Fe7Si (I4/mmm)

The starting structure is a guess, made by putting other elements into another crystal's structure, and relaxing or resizing it with learned potentials.

Method
We optimised the atoms and lattice with plane-wave PBEsol in VASP, keeping the symmetry. We then ran r2SCAN (GPAW) and SCAN+rVV10 (VASP) on the result. For comparison we relaxed it with the machine-learned potential PET-OMat-S.

Computing times, on virtual CPUs of a shared Intel Xeon server
Method | k-points | One run
PBEsol (VASP) | 10×10×10 | not given
r2SCAN (GPAW) | 10×10×10 | 15 min on 8 CPUs
SCAN+rVV10 (VASP) | 10×10×10 | not given
PET-OMat-S | n/a | under 1 s on 1 CPU
PBEsol+DMFT (w2dynamics) | 10×10×10 | not given
One run is the wall time to compute the 8-atom cell from scratch, at fixed geometry with those k-points, plus any analysis of its bands, orbitals and charges, which differs between methods. DMFT's k-points and times are for primitive cells, which can have fewer atoms, and one run covers its bands and all the iterations of its loop.

SCAN+rVV10 is the meta-GGA SCAN with nonlocal correlation for dispersion forces. The density of states is a broadened average over interpolated bands, and can be 20% or more from the value at the Fermi level itself. The spins were started parallel, and another order may lie lower.

Properties
Property | Method and value
Formation energy (eV/atom) | PBEsol gives −0.183, PET-OMat-S gives −0.149
Spin moment per atom (μB) | PBEsol gives 1.70, r2SCAN gives 2.08, SCAN+rVV10 gives 2.07
Volume per atom (Å³) | PBEsol gives 10.74, PET-OMat-S gives 11.22
Bulk modulus (GPa) | PET-OMat-S gives 156
Density of states at E_F (states/eV per atom) | PBEsol gives 0.94, r2SCAN gives 0.63, SCAN+rVV10 gives 0.67

It has no band gap in PBEsol, and the states at the Fermi level are mainly Fe d. Dynamical mean-field theory (PBEsol+DMFT in w2dynamics; U = 6.6 eV and J = 0.82 eV on Fe d) describes the paramagnet at 600 K. Such results depend on U and J. The paramagnet is a bad metal, in which d electrons of Fe scatter too strongly to form quasiparticles, so it has no mass enhancement. It has unscreened d moments of up to 2.2 μB.

Stability
At 0 K, PET-OMat-S finds no imaginary vibration in a supercell of 64 atoms.

Structure
The crystal is tetragonal, I4/mmm (No. 139), with a = 3.940 Å, c = 11.064 Å. Its sites are Si 2b (0, 0, 1/2); Fe 2a (0, 0, 0), 4e (0, 0, 0.2517), 8g (0, 1/2, 0.1256).